Ba4CuAgAu2O8 (I4/mmm)

This crystal was modelled from Ba2CuAuO4 (P4/mmm; itself a constructed crystal) by replacing 50% of the Cu by Ag in an ordered pattern.

Method
We optimised the atoms and lattice with plane-wave r2SCAN in VASP, keeping the symmetry. For comparison we relaxed it with PBEsol (Quantum ESPRESSO).

Computing times, on virtual CPUs of a shared Intel Xeon server
Method | k-points | One run
r2SCAN (VASP) | 6×6×6 | not given
r2SCAN (GPAW) | 6×6×6 | 27 min on 8 CPUs
PBEsol (Quantum ESPRESSO) | 6×6×6 | not given
PBEsol+DMFT (w2dynamics) | 6×6×6 | not given
One run is the wall time to compute the 16-atom cell from scratch, at fixed geometry with those k-points, plus any analysis of its bands, orbitals and charges, which differs between methods. DMFT's k-points and times are for primitive cells, which can have fewer atoms, and one run covers its bands and all the iterations of its loop.

The density of states is a broadened average over interpolated bands, and can be 20% or more from the value at the Fermi level itself.

Structure
The crystal is tetragonal (I4/mmm). Its primitive cell in fractional coordinates:
a, b, c = 5.548, 5.548, 9.936 Å; α, β, γ = 106.21°, 106.21°, 90°
O 0.2612 0.7612 0
O 0.7388 0.2388 0
O 0.7388 0.7612 0
O 0.2612 0.2388 0
O 0.1422 0.6422 0.2844
O 0.6414 0.1414 0.2828
O 0.3586 0.8586 0.7172
O 0.8578 0.3578 0.7156
Ag 0 0.5 0
Cu 0.5 0 0
Ba 0.1097 0.1097 0.2194
Ba 0.6097 0.6097 0.2194
Ba 0.3903 0.3903 0.7806
Ba 0.8903 0.8903 0.7806
Au 0.2505 0.7505 0.5009
Au 0.7495 0.2495 0.4991

Properties
Method | Formation energy (eV/atom) | Volume per atom (Å³) | Density of states within 0.4 eV of E_F (states/eV per atom)
r2SCAN | −1.710 | 17.56 | 0.62
PBEsol | −1.533 | 17.29 | 0.68

It has no band gap in r2SCAN, and the states at the Fermi level are mainly O p and Au d. GAM in the program VASP disagrees on the volume per atom, giving 19.27 Å³. The hybrid HSE06 in the program VASP has no result, as it failed a test of convergence. Dynamical mean-field theory (PBEsol+DMFT in w2dynamics; U = 9.4 eV and J = 0.98 eV on Cu d; a static U of 8 eV on O p) describes the paramagnet at 600 K. Such results depend on U and J, and some true Mott insulators stay metals. The paramagnet is a Fermi liquid. It has a mass enhancement of 1.0 and no large unscreened d moment.

Stability
At 0 K, the machine-learned potential MACE-MPA-0 finds it unstable, with imaginary vibration at the zone centre (down to 102i cm⁻¹). Its r2SCAN energy of mixing from Ba2CuAuO4 and Ba2AgAuO4 in the P4/mmm structure is −7 meV/atom.